Relaxed structures from a DFT study of CoCp(CO)2 adsorbed on bare Rh(111)

They can include metastable forms and reference structures, such as a clean host or a free molecule. Learned potentials proposed many of the starting structures, and made any amorphous part.

A slab (C7CoH5O2Rh64), relaxed in r2SCAN+rVV10 with the first 32 atoms held:
79
Lattice="10.7142 0 0 -5.3571 9.2788 0 0 0 27" pbc="T T F"
Rh 0 1.546 5
Rh 2.679 1.546 5
Rh 5.357 1.546 5
Rh 8.036 1.546 5
Rh -1.339 3.866 5
Rh 1.339 3.866 5
Rh 4.018 3.866 5
Rh 6.696 3.866 5
Rh -2.679 6.186 5
Rh 0 6.186 5
Rh 2.679 6.186 5
Rh 5.357 6.186 5
Rh -4.018 8.506 5
Rh -1.339 8.506 5
Rh 1.339 8.506 5
Rh 4.018 8.506 5
Rh 1.339 0.773 7.187
Rh 4.018 0.773 7.187
Rh 6.696 0.773 7.187
Rh 9.375 0.773 7.187
Rh 0 3.093 7.187
Rh 2.679 3.093 7.187
Rh 5.357 3.093 7.187
Rh 8.036 3.093 7.187
Rh -1.339 5.413 7.187
Rh 1.339 5.413 7.187
Rh 4.018 5.413 7.187
Rh 6.696 5.413 7.187
Rh -2.679 7.732 7.187
Rh 0 7.732 7.187
Rh 2.679 7.732 7.187
Rh 5.357 7.732 7.187
Rh 2.671 0.007 9.332
Rh 5.351 0 9.338
Rh 1.339 2.327 9.333
Rh 6.683 2.325 9.334
Rh 9.367 2.32 9.33
Rh 0.002 4.641 9.331
Rh 2.676 4.643 9.345
Rh 5.341 4.645 9.343
Rh 8.019 4.637 9.333
Rh 6.676 6.95 9.341
Rh -1.341 6.957 9.332
Rh 4.01 6.951 9.346
Rh 2.672 9.275 9.333
Rh 5.342 9.273 9.331
Rh 4.012 2.342 9.366
Rh 1.355 6.946 9.372
Rh -0.02 1.543 11.485
Rh 2.65 1.516 11.488
Rh 5.356 1.528 11.491
Rh 8.026 1.55 11.488
Rh -1.357 3.864 11.482
Rh 1.278 3.853 11.476
Rh 6.7 3.852 11.493
Rh -2.698 6.186 11.475
Rh -0.051 6.191 11.492
Rh 5.353 6.191 11.507
Rh -4.035 8.5 11.474
Rh -1.361 8.502 11.486
Rh 1.314 8.527 11.493
Rh 3.999 8.531 11.487
Rh 4.01 3.822 11.661
Rh 2.633 6.212 11.687
C 3.467 3.602 13.497
C 2.248 6.03 13.552
Co 4.101 5.41 13.682
H 6.106 7.584 13.936
H 6.986 5.043 14.112
O 3.002 2.805 14.231
O 1.405 6.183 14.357
C 5.602 6.767 14.433
C 6.076 5.433 14.548
C 4.372 6.853 15.149
H 3.751 7.732 15.227
C 5.149 4.705 15.347
H 5.219 3.656 15.59
C 4.101 5.579 15.733
H 3.231 5.319 16.316

A slab (C7CoH5O2Rh64), relaxed in r2SCAN+rVV10 with the first 32 atoms held:
79
Lattice="10.7142 0 0 -5.3571 9.2788 0 0 0 27" pbc="T T F"
Rh 0 1.546 5
Rh 2.679 1.546 5
Rh 5.357 1.546 5
Rh 8.036 1.546 5
Rh -1.339 3.866 5
Rh 1.339 3.866 5
Rh 4.018 3.866 5
Rh 6.696 3.866 5
Rh -2.679 6.186 5
Rh 0 6.186 5
Rh 2.679 6.186 5
Rh 5.357 6.186 5
Rh -4.018 8.506 5
Rh -1.339 8.506 5
Rh 1.339 8.506 5
Rh 4.018 8.506 5
Rh 1.339 0.773 7.187
Rh 4.018 0.773 7.187
Rh 6.696 0.773 7.187
Rh 9.375 0.773 7.187
Rh 0 3.093 7.187
Rh 2.679 3.093 7.187
Rh 5.357 3.093 7.187
Rh 8.036 3.093 7.187
Rh -1.339 5.413 7.187
Rh 1.339 5.413 7.187
Rh 4.018 5.413 7.187
Rh 6.696 5.413 7.187
Rh -2.679 7.732 7.187
Rh 0 7.732 7.187
Rh 2.679 7.732 7.187
Rh 5.357 7.732 7.187
Rh 1.332 2.33 9.328
Rh 4.013 2.328 9.329
Rh 6.697 2.313 9.338
Rh 9.363 2.312 9.334
Rh 5.351 4.649 9.349
Rh 8.032 4.636 9.327
Rh -1.337 6.955 9.338
Rh 1.343 6.972 9.334
Rh 4.003 6.969 9.333
Rh 6.686 6.954 9.338
Rh -2.681 9.278 9.321
Rh 0.006 9.271 9.34
Rh 2.676 9.267 9.322
Rh 5.344 9.271 9.343
Rh 0 4.649 9.351
Rh 2.676 4.682 9.384
Rh 8.028 1.52 11.515
Rh 0.007 1.551 11.482
Rh 2.67 1.553 11.48
Rh 5.33 1.556 11.485
Rh -1.357 3.837 11.478
Rh 1.332 3.836 11.49
Rh 4.015 3.84 11.493
Rh 6.703 3.834 11.482
Rh -0.061 6.133 11.517
Rh 5.413 6.129 11.523
Rh -2.684 6.175 11.471
Rh -3.998 8.521 11.469
Rh -1.384 8.529 11.475
Rh 1.26 8.549 11.559
Rh 4.073 8.543 11.557
Rh 2.671 6.176 11.756
C 1.24 7.129 13.048
C 4.095 7.11 13.045
O 0.302 6.585 13.637
O 5.029 6.568 13.642
Co 2.673 8.192 13.658
H 8.134 1.802 14.028
C 8.088 0.844 14.533
H 5.894 0.461 14.697
H 10.24 0.288 14.756
C 9.201 0.06 14.948
C 6.905 0.152 14.917
C 1.933 8.235 15.596
C 3.348 8.179 15.617
H 3.95 7.379 16.019
H 1.26 7.483 15.976

A slab (C7CoH5O2Rh64), relaxed in r2SCAN+rVV10 with the first 32 atoms held:
79
Lattice="10.7142 0 0 -5.3571 9.2788 0 0 0 27" pbc="T T F"
Rh 0 1.546 5
Rh 2.679 1.546 5
Rh 5.357 1.546 5
Rh 8.036 1.546 5
Rh -1.339 3.866 5
Rh 1.339 3.866 5
Rh 4.018 3.866 5
Rh 6.696 3.866 5
Rh -2.679 6.186 5
Rh 0 6.186 5
Rh 2.679 6.186 5
Rh 5.357 6.186 5
Rh -4.018 8.506 5
Rh -1.339 8.506 5
Rh 1.339 8.506 5
Rh 4.018 8.506 5
Rh 1.339 0.773 7.187
Rh 4.018 0.773 7.187
Rh 6.696 0.773 7.187
Rh 9.375 0.773 7.187
Rh 0 3.093 7.187
Rh 2.679 3.093 7.187
Rh 5.357 3.093 7.187
Rh 8.036 3.093 7.187
Rh -1.339 5.413 7.187
Rh 1.339 5.413 7.187
Rh 4.018 5.413 7.187
Rh 6.696 5.413 7.187
Rh -2.679 7.732 7.187
Rh 0 7.732 7.187
Rh 2.679 7.732 7.187
Rh 5.357 7.732 7.187
Rh 2.665 0.015 9.339
Rh 5.35 0.004 9.326
Rh 8.035 0.006 9.332
Rh 1.337 2.321 9.339
Rh 3.997 2.321 9.342
Rh 6.697 2.322 9.334
Rh -2.674 4.636 9.325
Rh 5.338 4.638 9.336
Rh -4.027 6.974 9.332
Rh -1.342 6.957 9.334
Rh 1.333 6.956 9.334
Rh 4.009 6.965 9.337
Rh -0.008 0.022 9.356
Rh -1.326 2.317 9.354
Rh 0.006 4.629 9.352
Rh 2.657 4.636 9.353
Rh 2.683 1.538 11.512
Rh 5.348 1.547 11.476
Rh 7.992 1.547 11.491
Rh -1.402 3.898 11.481
Rh 4.03 3.882 11.49
Rh 6.681 3.875 11.483
Rh -2.698 6.193 11.481
Rh -0.026 6.229 11.492
Rh 2.676 6.207 11.488
Rh 5.348 6.19 11.485
Rh -4.026 8.482 11.486
Rh -1.346 8.512 11.474
Rh 1.327 8.514 11.483
Rh 3.998 8.5 11.489
Rh -0.027 1.535 11.685
Rh 1.331 3.908 11.658
C -0.431 1.717 13.543
C 0.798 4.147 13.493
Co 1.433 2.337 13.682
H 3.467 0.189 13.915
H 4.295 2.745 14.132
O 0.336 4.946 14.227
O 9.441 1.567 14.349
C 2.942 0.99 14.417
C 3.391 2.331 14.557
C 1.707 0.873 15.12
H -4.259 9.263 15.175
C 2.448 3.029 15.367
H 2.499 4.074 15.628
C 1.413 2.131 15.729
H 0.535 2.365 16.31

A slab (C7CoH5O2Rh64), relaxed in r2SCAN+rVV10 with the first 32 atoms held:
79
Lattice="10.7142 0 0 -5.3571 9.2788 0 0 0 27" pbc="T T F"
Rh 0 1.546 5
Rh 2.679 1.546 5
Rh 5.357 1.546 5
Rh 8.036 1.546 5
Rh -1.339 3.866 5
Rh 1.339 3.866 5
Rh 4.018 3.866 5
Rh 6.696 3.866 5
Rh -2.679 6.186 5
Rh 0 6.186 5
Rh 2.679 6.186 5
Rh 5.357 6.186 5
Rh -4.018 8.506 5
Rh -1.339 8.506 5
Rh 1.339 8.506 5
Rh 4.018 8.506 5
Rh 1.339 0.773 7.187
Rh 4.018 0.773 7.187
Rh 6.696 0.773 7.187
Rh 9.375 0.773 7.187
Rh 0 3.093 7.187
Rh 2.679 3.093 7.187
Rh 5.357 3.093 7.187
Rh 8.036 3.093 7.187
Rh -1.339 5.413 7.187
Rh 1.339 5.413 7.187
Rh 4.018 5.413 7.187
Rh 6.696 5.413 7.187
Rh -2.679 7.732 7.187
Rh 0 7.732 7.187
Rh 2.679 7.732 7.187
Rh 5.357 7.732 7.187
Rh 1.332 2.33 9.328
Rh 4.013 2.328 9.329
Rh 6.698 2.313 9.337
Rh 9.363 2.312 9.334
Rh 5.351 4.65 9.349
Rh 8.032 4.636 9.327
Rh -1.337 6.955 9.338
Rh 1.343 6.972 9.334
Rh 4.003 6.969 9.334
Rh 6.686 6.954 9.337
Rh -2.681 9.278 9.321
Rh 0.007 9.271 9.34
Rh 2.676 9.267 9.322
Rh 5.344 9.271 9.343
Rh 0 4.649 9.35
Rh 2.676 4.682 9.385
Rh 8.028 1.52 11.514
Rh 0.007 1.551 11.482
Rh 2.67 1.553 11.48
Rh 5.33 1.556 11.485
Rh -1.357 3.837 11.478
Rh 1.332 3.836 11.49
Rh 4.015 3.84 11.493
Rh 6.703 3.833 11.482
Rh -0.062 6.133 11.515
Rh 5.413 6.129 11.523
Rh -2.684 6.176 11.471
Rh -3.998 8.521 11.469
Rh -1.384 8.529 11.475
Rh 1.26 8.549 11.559
Rh 4.072 8.543 11.558
Rh 2.671 6.175 11.757
C 1.239 7.123 13.046
C 4.097 7.112 13.045
O 0.3 6.581 13.634
O 5.031 6.569 13.641
Co 2.671 8.185 13.66
H 8.178 1.788 14.038
C 8.109 0.831 14.543
H 5.907 0.489 14.682
H 10.248 0.234 14.785
C 6.91 0.16 14.911
C 9.204 0.026 14.966
C 1.909 8.234 15.589
C 3.322 8.151 15.626
H 3.905 7.338 16.03
H 1.217 7.493 15.958

A slab (C7CoH5O2Rh64), relaxed in r2SCAN+rVV10 with the first 32 atoms held:
79
Lattice="10.7142 0 0 -5.3571 9.2788 0 0 0 27" pbc="T T F"
Rh 0 1.546 5
Rh 2.679 1.546 5
Rh 5.357 1.546 5
Rh 8.036 1.546 5
Rh -1.339 3.866 5
Rh 1.339 3.866 5
Rh 4.018 3.866 5
Rh 6.696 3.866 5
Rh -2.679 6.186 5
Rh 0 6.186 5
Rh 2.679 6.186 5
Rh 5.357 6.186 5
Rh -4.018 8.506 5
Rh -1.339 8.506 5
Rh 1.339 8.506 5
Rh 4.018 8.506 5
Rh 1.339 0.773 7.187
Rh 4.018 0.773 7.187
Rh 6.696 0.773 7.187
Rh 9.375 0.773 7.187
Rh 0 3.093 7.187
Rh 2.679 3.093 7.187
Rh 5.357 3.093 7.187
Rh 8.036 3.093 7.187
Rh -1.339 5.413 7.187
Rh 1.339 5.413 7.187
Rh 4.018 5.413 7.187
Rh 6.696 5.413 7.187
Rh -2.679 7.732 7.187
Rh 0 7.732 7.187
Rh 2.679 7.732 7.187
Rh 5.357 7.732 7.187
Rh 5.349 0.008 9.342
Rh 8.029 0.002 9.336
Rh 4.021 2.331 9.342
Rh 6.685 2.335 9.324
Rh 9.364 2.315 9.33
Rh -2.678 4.646 9.319
Rh 0.007 4.635 9.328
Rh 4.014 6.948 9.346
Rh -1.345 6.965 9.33
Rh 1.33 6.965 9.318
Rh 6.689 6.961 9.323
Rh 5.35 9.272 9.332
Rh 2.675 0.009 9.352
Rh 1.351 2.314 9.356
Rh 2.697 4.633 9.368
Rh 5.362 4.636 9.357
Rh -0.035 1.543 11.48
Rh 2.605 1.529 11.535
Rh 8.017 1.54 11.506
Rh -1.354 3.871 11.47
Rh 1.275 3.862 11.493
Rh 6.737 3.867 11.496
Rh -2.707 6.176 11.478
Rh -0.015 6.181 11.48
Rh -4.044 8.485 11.478
Rh -1.35 8.472 11.48
Rh 1.33 8.492 11.482
Rh 3.998 8.538 11.49
Rh 5.36 1.502 11.564
Rh 2.624 6.181 11.564
Rh 5.35 6.208 11.597
Rh 4.043 3.87 11.757
C 3.939 5.637 12.991
C 4.182 2.27 13.106
Co 5.816 2.984 13.542
O 3.218 1.736 13.657
H -2.284 4.026 14.15
O 3.88 5.775 14.168
H 7.952 1.393 14.483
C 7.536 3.592 14.576
C 7.287 2.2 14.759
C 6.392 4.306 15.023
H 6.244 5.373 14.964
C 5.997 2.059 15.354
C 5.444 3.361 15.515
H 5.505 1.126 15.579
H 4.457 3.595 15.883

A slab (C7CoH5O2Rh64), relaxed in r2SCAN+rVV10 with the first 32 atoms held:
79
Lattice="10.7142 0 0 -5.3571 9.2788 0 0 0 27" pbc="T T F"
Rh 0 1.546 5
Rh 2.679 1.546 5
Rh 5.357 1.546 5
Rh 8.036 1.546 5
Rh -1.339 3.866 5
Rh 1.339 3.866 5
Rh 4.018 3.866 5
Rh 6.696 3.866 5
Rh -2.679 6.186 5
Rh 0 6.186 5
Rh 2.679 6.186 5
Rh 5.357 6.186 5
Rh -4.018 8.506 5
Rh -1.339 8.506 5
Rh 1.339 8.506 5
Rh 4.018 8.506 5
Rh 1.339 0.773 7.187
Rh 4.018 0.773 7.187
Rh 6.696 0.773 7.187
Rh 9.375 0.773 7.187
Rh 0 3.093 7.187
Rh 2.679 3.093 7.187
Rh 5.357 3.093 7.187
Rh 8.036 3.093 7.187
Rh -1.339 5.413 7.187
Rh 1.339 5.413 7.187
Rh 4.018 5.413 7.187
Rh 6.696 5.413 7.187
Rh -2.679 7.732 7.187
Rh 0 7.732 7.187
Rh 2.679 7.732 7.187
Rh 5.357 7.732 7.187
Rh 5.358 0.009 9.337
Rh 8.022 0.006 9.337
Rh 1.331 2.319 9.33
Rh 4.007 2.324 9.313
Rh 6.686 2.312 9.333
Rh 9.363 2.315 9.35
Rh -2.672 4.639 9.336
Rh -0.01 4.644 9.334
Rh 2.673 4.649 9.327
Rh 5.364 4.64 9.336
Rh -4.013 6.963 9.328
Rh -1.338 6.965 9.348
Rh -2.677 9.27 9.333
Rh 5.349 9.271 9.348
Rh 1.334 6.98 9.352
Rh 4.015 6.973 9.351
Rh 0.019 1.559 11.479
Rh 2.681 1.551 11.477
Rh 5.315 1.575 11.483
Rh -1.339 3.834 11.486
Rh 1.341 3.864 11.486
Rh 4.008 3.868 11.474
Rh 6.697 3.872 11.504
Rh 2.68 6.165 11.483
Rh 5.371 6.16 11.483
Rh -4.021 8.525 11.477
Rh 4.081 8.465 11.531
Rh 8.037 1.579 11.604
Rh -2.704 6.169 11.568
Rh 0.039 6.162 11.571
Rh -1.343 8.529 11.586
Rh 1.342 8.515 11.608
C -1.339 6.923 12.896
C 7.937 0.072 13.065
Co 6.429 0.986 13.524
O 3.536 8.794 13.616
O -1.338 6.92 14.086
H 4.249 2.742 14.164
C 5.011 2.1 14.581
H 4.004 0.1 14.662
H 6.763 3.473 14.799
C 4.874 0.708 14.854
C 6.336 2.49 14.932
C 6.107 0.243 15.399
C 7.008 1.344 15.451
H 0.971 8.5 15.669
H 8.04 1.306 15.764

A slab (C7CoH5O2Rh64), relaxed in r2SCAN+rVV10 with the first 32 atoms held:
79
Lattice="10.7142 0 0 -5.3571 9.2788 0 0 0 27" pbc="T T F"
Rh 0 1.546 5
Rh 2.679 1.546 5
Rh 5.357 1.546 5
Rh 8.036 1.546 5
Rh -1.339 3.866 5
Rh 1.339 3.866 5
Rh 4.018 3.866 5
Rh 6.696 3.866 5
Rh -2.679 6.186 5
Rh 0 6.186 5
Rh 2.679 6.186 5
Rh 5.357 6.186 5
Rh -4.018 8.506 5
Rh -1.339 8.506 5
Rh 1.339 8.506 5
Rh 4.018 8.506 5
Rh 1.339 0.773 7.187
Rh 4.018 0.773 7.187
Rh 6.696 0.773 7.187
Rh 9.375 0.773 7.187
Rh 0 3.093 7.187
Rh 2.679 3.093 7.187
Rh 5.357 3.093 7.187
Rh 8.036 3.093 7.187
Rh -1.339 5.413 7.187
Rh 1.339 5.413 7.187
Rh 4.018 5.413 7.187
Rh 6.696 5.413 7.187
Rh -2.679 7.732 7.187
Rh 0 7.732 7.187
Rh 2.679 7.732 7.187
Rh 5.357 7.732 7.187
Rh 0.003 0.012 9.334
Rh 2.678 0.001 9.328
Rh 5.351 0 9.333
Rh -1.33 2.324 9.335
Rh 4.006 2.328 9.339
Rh 6.689 2.324 9.329
Rh -2.673 4.644 9.339
Rh -0.002 4.643 9.337
Rh 5.355 4.641 9.324
Rh 1.334 6.95 9.342
Rh -4.008 6.956 9.341
Rh -1.334 6.963 9.336
Rh 2.67 9.276 9.326
Rh 1.347 2.335 9.355
Rh 2.671 4.634 9.358
Rh 4.001 6.947 9.362
Rh -0.036 1.532 11.492
Rh 5.375 1.534 11.49
Rh 8.025 1.544 11.479
Rh -1.393 3.841 11.493
Rh 6.672 3.864 11.478
Rh -2.697 6.199 11.502
Rh 5.364 6.188 11.484
Rh 2.731 6.253 11.531
Rh -4.024 8.518 11.487
Rh -1.352 8.522 11.484
Rh 1.321 8.534 11.479
Rh 4.029 8.521 11.478
Rh 2.662 1.538 11.569
Rh 4.036 3.86 11.566
Rh -0.046 6.189 11.581
Rh 1.295 3.871 11.726
C 2.762 3.008 12.98
C 1.126 5.51 13.123
Co -0.4 4.609 13.554
O 2.088 6.068 13.643
O 2.87 2.974 14.16
H 7.967 3.073 14.163
C -1.931 3.638 14.587
H -2.747 5.72 14.657
H -0.315 2.107 14.816
C -1.935 5.038 14.862
C -0.652 3.124 14.951
C -0.67 5.379 15.425
C 0.123 4.197 15.482
H -0.348 6.372 15.702
H 1.153 4.131 15.794

A slab (C7CoH5O2Rh64), relaxed in rev-vdW-DF2 with the first 32 atoms held:
79
Lattice="10.7806 0 0 -5.3903 9.3363 0 0 0 27.1674" pbc="T T F"
Rh 0 1.556 5.031
Rh 2.696 1.556 5.031
Rh 5.39 1.556 5.031
Rh 8.086 1.556 5.031
Rh -1.347 3.89 5.031
Rh 1.347 3.89 5.031
Rh 4.043 3.89 5.031
Rh 6.737 3.89 5.031
Rh -2.696 6.224 5.031
Rh 0 6.224 5.031
Rh 2.696 6.224 5.031
Rh 5.39 6.224 5.031
Rh -4.043 8.559 5.031
Rh -1.347 8.559 5.031
Rh 1.347 8.559 5.031
Rh 4.043 8.559 5.031
Rh 1.347 0.778 7.232
Rh 4.043 0.778 7.232
Rh 6.737 0.778 7.232
Rh 9.433 0.778 7.232
Rh 0 3.112 7.232
Rh 2.696 3.112 7.232
Rh 5.39 3.112 7.232
Rh 8.086 3.112 7.232
Rh -1.347 5.447 7.232
Rh 1.347 5.447 7.232
Rh 4.043 5.447 7.232
Rh 6.738 5.447 7.232
Rh -2.696 7.78 7.232
Rh 0 7.78 7.232
Rh 2.696 7.78 7.232
Rh 5.39 7.78 7.232
Rh 2.687 0.007 9.391
Rh 5.383 0.002 9.398
Rh 1.346 2.341 9.393
Rh 6.724 2.34 9.395
Rh 9.424 2.335 9.391
Rh 4.036 2.359 9.427
Rh 0 4.671 9.391
Rh 2.693 4.673 9.409
Rh 5.373 4.674 9.405
Rh 8.068 4.666 9.393
Rh -1.351 7.002 9.391
Rh 1.362 6.99 9.43
Rh 4.033 6.994 9.406
Rh 6.717 6.994 9.399
Rh 2.687 9.334 9.393
Rh 5.374 9.332 9.392
Rh 1.29 3.876 11.548
Rh -2.714 6.225 11.546
Rh -4.059 8.554 11.545
Rh 2.666 1.529 11.556
Rh 5.388 1.54 11.564
Rh -0.019 1.553 11.557
Rh 8.075 1.561 11.56
Rh -1.366 3.889 11.555
Rh 6.741 3.878 11.565
Rh -0.05 6.229 11.561
Rh 5.386 6.23 11.575
Rh -1.37 8.556 11.559
Rh 1.323 8.58 11.564
Rh 4.023 8.583 11.558
Rh 4.033 3.85 11.745
Rh 2.648 6.25 11.755
C 3.541 3.646 13.611
C 2.273 6.065 13.642
Co 4.139 5.485 13.767
H 6.073 7.743 14.045
H 7.055 5.224 14.219
O 3.106 2.854 14.378
O 1.418 6.205 14.448
C 5.597 6.9 14.543
C 6.122 5.579 14.653
C 4.36 6.938 15.258
H 3.705 7.803 15.344
C 5.215 4.811 15.447
H 5.326 3.758 15.693
C 4.13 5.648 15.834
H 3.264 5.352 16.419

A slab (C7CoH5O2Rh64), relaxed in vdW-DF2 with the first 32 atoms held:
79
Lattice="11.1738 0 0 -5.5869 9.6768 0 0 0 28.1583" pbc="T T F"
Rh 0 1.612 5.215
Rh 2.794 1.612 5.215
Rh 5.587 1.612 5.215
Rh 8.381 1.612 5.215
Rh -1.396 4.032 5.215
Rh 1.396 4.032 5.215
Rh 4.19 4.032 5.215
Rh 6.983 4.032 5.215
Rh -2.794 6.451 5.215
Rh 0 6.451 5.215
Rh 2.794 6.451 5.215
Rh 5.587 6.451 5.215
Rh -4.19 8.871 5.215
Rh -1.396 8.871 5.215
Rh 1.396 8.871 5.215
Rh 4.19 8.871 5.215
Rh 1.396 0.806 7.495
Rh 4.19 0.806 7.495
Rh 6.983 0.806 7.495
Rh 9.777 0.806 7.495
Rh 0 3.226 7.495
Rh 2.794 3.226 7.495
Rh 5.587 3.226 7.495
Rh 8.381 3.226 7.495
Rh -1.396 5.645 7.495
Rh 1.396 5.645 7.495
Rh 4.19 5.645 7.495
Rh 6.983 5.645 7.495
Rh -2.794 8.064 7.495
Rh 0 8.064 7.495
Rh 2.794 8.064 7.495
Rh 5.587 8.064 7.495
Rh 2.786 0.006 9.728
Rh 5.579 0.001 9.737
Rh 1.399 2.427 9.73
Rh 6.968 2.422 9.729
Rh 9.769 2.419 9.728
Rh 0.004 4.842 9.727
Rh 5.565 4.842 9.745
Rh 8.362 4.837 9.728
Rh 4.18 7.244 9.748
Rh 6.958 7.247 9.739
Rh -1.4 7.257 9.729
Rh 2.785 9.67 9.73
Rh 5.57 9.67 9.729
Rh 4.183 2.458 9.785
Rh 2.794 4.846 9.752
Rh 1.419 7.239 9.78
Rh -0.019 1.607 11.979
Rh 2.759 1.582 11.971
Rh 5.589 1.591 11.984
Rh 8.373 1.617 11.978
Rh -1.415 4.03 11.974
Rh 1.339 4.007 11.957
Rh 6.995 4.013 11.976
Rh -2.819 6.449 11.964
Rh 5.578 6.45 11.998
Rh -0.06 6.453 11.974
Rh -4.209 8.86 11.966
Rh -1.422 8.868 11.977
Rh 1.371 8.893 11.984
Rh 4.168 8.896 11.975
Rh 4.191 3.986 12.243
Rh 2.731 6.482 12.237
C 3.888 3.818 14.188
C 2.389 6.242 14.175
Co 4.314 5.772 14.319
H 7.296 6.278 14.673
H 5.677 8.431 14.835
O 3.599 3.01 15.002
O 1.508 6.313 14.962
C 6.345 6.323 15.179
C 5.495 7.463 15.274
C 5.729 5.255 15.904
H 6.124 4.257 16.011
C 4.362 7.102 16.072
H 3.534 7.748 16.316
C 4.505 5.74 16.47
H 3.811 5.172 17.068

A slab (C7CoH5O2Rh64), relaxed in rev-vdW-DF2 with the first 32 atoms held:
79
Lattice="10.7806 0 0 -5.3903 9.3363 0 0 0 27.1674" pbc="T T F"
Rh 0 1.556 5.031
Rh 2.696 1.556 5.031
Rh 5.39 1.556 5.031
Rh 8.086 1.556 5.031
Rh -1.347 3.89 5.031
Rh 1.347 3.89 5.031
Rh 4.043 3.89 5.031
Rh 6.737 3.89 5.031
Rh -2.696 6.224 5.031
Rh 0 6.224 5.031
Rh 2.696 6.224 5.031
Rh 5.39 6.224 5.031
Rh -4.043 8.559 5.031
Rh -1.347 8.559 5.031
Rh 1.347 8.559 5.031
Rh 4.043 8.559 5.031
Rh 1.347 0.778 7.232
Rh 4.043 0.778 7.232
Rh 6.737 0.778 7.232
Rh 9.433 0.778 7.232
Rh 0 3.112 7.232
Rh 2.696 3.112 7.232
Rh 5.39 3.112 7.232
Rh 8.086 3.112 7.232
Rh -1.347 5.447 7.232
Rh 1.347 5.447 7.232
Rh 4.043 5.447 7.232
Rh 6.738 5.447 7.232
Rh -2.696 7.78 7.232
Rh 0 7.78 7.232
Rh 2.696 7.78 7.232
Rh 5.39 7.78 7.232
Rh 5.389 0.008 9.4
Rh 8.072 0.006 9.399
Rh 1.339 2.335 9.389
Rh 4.031 2.34 9.374
Rh 6.726 2.328 9.393
Rh 9.421 2.329 9.409
Rh -2.691 4.669 9.397
Rh -0.011 4.673 9.395
Rh 2.688 4.677 9.386
Rh 5.395 4.669 9.395
Rh -4.039 7.006 9.39
Rh -1.348 7.008 9.405
Rh 1.341 7.023 9.414
Rh 4.039 7.015 9.41
Rh -2.694 9.329 9.394
Rh 5.381 9.329 9.407
Rh 2.696 1.56 11.549
Rh 4.032 3.891 11.546
Rh -4.045 8.577 11.55
Rh 0.02 1.569 11.551
Rh 5.346 1.584 11.555
Rh -1.346 3.859 11.558
Rh 1.349 3.889 11.558
Rh 6.739 3.894 11.574
Rh -2.72 6.208 11.636
Rh 0.036 6.202 11.64
Rh 2.696 6.202 11.555
Rh 5.405 6.199 11.555
Rh 4.106 8.517 11.599
Rh 8.088 1.587 11.672
Rh -1.352 8.579 11.653
Rh 1.351 8.568 11.68
C -1.349 6.965 12.976
C 7.991 0.07 13.143
Co 6.479 0.999 13.606
O 3.559 8.848 13.705
O -1.353 6.959 14.173
H 4.253 2.713 14.281
C 5.046 2.091 14.692
H 4.087 0.058 14.817
H 6.77 3.525 14.868
C 4.952 0.694 14.983
C 6.371 2.523 15.013
C 6.212 0.267 15.509
C 7.087 1.397 15.531
H 8.132 1.39 15.831
H 1.076 8.585 15.793

A slab (C7CoH5O2Rh64), relaxed in vdW-DF2 with the first 32 atoms held:
79
Lattice="11.1738 0 0 -5.5869 9.6768 0 0 0 28.1583" pbc="T T F"
Rh 0 1.612 5.215
Rh 2.794 1.612 5.215
Rh 5.587 1.612 5.215
Rh 8.381 1.612 5.215
Rh -1.396 4.032 5.215
Rh 1.396 4.032 5.215
Rh 4.19 4.032 5.215
Rh 6.983 4.032 5.215
Rh -2.794 6.451 5.215
Rh 0 6.451 5.215
Rh 2.794 6.451 5.215
Rh 5.587 6.451 5.215
Rh -4.19 8.871 5.215
Rh -1.396 8.871 5.215
Rh 1.396 8.871 5.215
Rh 4.19 8.871 5.215
Rh 1.396 0.806 7.495
Rh 4.19 0.806 7.495
Rh 6.983 0.806 7.495
Rh 9.777 0.806 7.495
Rh 0 3.226 7.495
Rh 2.794 3.226 7.495
Rh 5.587 3.226 7.495
Rh 8.381 3.226 7.495
Rh -1.396 5.645 7.495
Rh 1.396 5.645 7.495
Rh 4.19 5.645 7.495
Rh 6.983 5.645 7.495
Rh -2.794 8.064 7.495
Rh 0 8.064 7.495
Rh 2.794 8.064 7.495
Rh 5.587 8.064 7.495
Rh 5.588 0.008 9.738
Rh 8.365 0.008 9.739
Rh 1.387 2.421 9.727
Rh 4.181 2.423 9.712
Rh 6.973 2.412 9.736
Rh -2.787 4.839 9.736
Rh -0.012 4.845 9.735
Rh 2.785 4.849 9.723
Rh 5.594 4.838 9.731
Rh -4.183 7.26 9.726
Rh -1.395 7.263 9.747
Rh 4.186 7.271 9.748
Rh -2.79 9.669 9.728
Rh 5.578 9.67 9.742
Rh 9.758 2.411 9.758
Rh 1.389 7.284 9.761
Rh 0.025 1.626 11.967
Rh 2.802 1.617 11.966
Rh 5.546 1.642 11.986
Rh -1.396 3.992 11.978
Rh 1.398 4.031 11.978
Rh 4.182 4.031 11.963
Rh 6.987 4.05 11.991
Rh 2.796 6.426 11.973
Rh 5.608 6.421 11.973
Rh 4.271 8.818 11.999
Rh -4.191 8.896 11.963
Rh 8.373 1.651 12.137
Rh -2.817 6.436 12.077
Rh 0.045 6.428 12.083
Rh -1.405 8.895 12.076
Rh 1.409 8.887 12.116
C -1.399 7.225 13.435
C 8.236 0.111 13.67
Co 6.666 0.998 14.123
O 3.609 9.231 14.204
O -1.393 7.249 14.631
H 4.837 3.124 14.94
H 3.97 0.566 15.104
C 5.399 2.285 15.318
C 4.938 0.931 15.407
C 6.741 2.329 15.817
H 7.373 3.201 15.856
C 5.993 0.14 15.97
H 0.369 8.752 16.134
C 7.1 1.007 16.231
H 8.06 0.707 16.619
